Relaxed surfaces of Pb3Tl2Cl12 (P-3)

Miller indices refer to the conventional cell with roughly a = 7.2 Å, c = 12.1 Å. A slab's termination, or an adsorbate's site, needn't be the most stable one. Unless it was free, the lattice is the bulk crystal's, which may come from another functional.

A (0001) slab (12 Cl, 3 Pb and 2 Tl atoms), relaxed in r2SCAN+rVV10 with the first 7 atoms held:
17
Lattice="6.9206 0 0 -3.4603 5.9935 0 0 0 23.3188" pbc="T T F"
Cl 1.227 2.203 10.168
Cl -2.166 3.829 10.168
Cl 0.939 5.955 10.168
Pb 0 0 11.659
Cl 2.521 0.039 13.151
Cl 5.627 2.164 13.151
Cl 2.233 3.791 13.151
Cl -0.83 2.012 7.194
Cl 2.133 4.269 7.194
Cl -1.303 5.706 7.194
Pb 3.46 1.998 8.272
Tl 0 3.996 8.55
Tl 3.46 1.998 14.769
Pb 0 3.996 15.047
Cl 4.763 0.288 16.125
Cl 1.328 1.725 16.125
Cl 4.29 3.981 16.125

A (0001) slab (24 Cl, 6 Pb and 4 Tl atoms), relaxed in r2SCAN+rVV10 with the first 18 atoms held:
34
Lattice="6.9206 0 0 -3.4603 5.9935 0 0 0 34.9677" pbc="T T F"
Pb 0 0 11.659
Cl 2.521 0.039 13.151
Cl 5.627 2.164 13.151
Cl 2.233 3.791 13.151
Tl 3.46 1.998 14.715
Pb 0 3.996 15.12
Cl 4.77 0.315 16.109
Cl 1.348 1.706 16.109
Cl 4.263 3.973 16.109
Cl -0.803 2.02 18.859
Cl 2.112 4.288 18.859
Cl -1.309 5.679 18.859
Pb 3.46 1.998 19.848
Tl 0 3.996 20.252
Cl 1.227 2.203 21.817
Cl -2.166 3.829 21.817
Cl 0.939 5.955 21.817
Pb 0 0 23.308
Cl -1.185 2.163 6.948
Cl 2.18 3.885 6.948
Cl -0.994 5.938 6.948
Tl 0 3.996 8.232
Pb 3.46 1.998 8.578
Cl 0.877 2.144 10.005
Cl -2.042 4.162 10.005
Cl 1.166 5.681 10.005
Cl 2.295 0.313 24.963
Cl 5.502 1.831 24.963
Cl 2.584 3.85 24.963
Pb 0 3.996 26.39
Tl 3.46 1.998 26.736
Cl 4.454 0.055 28.02
Cl 1.281 2.108 28.02
Cl 4.646 3.83 28.02
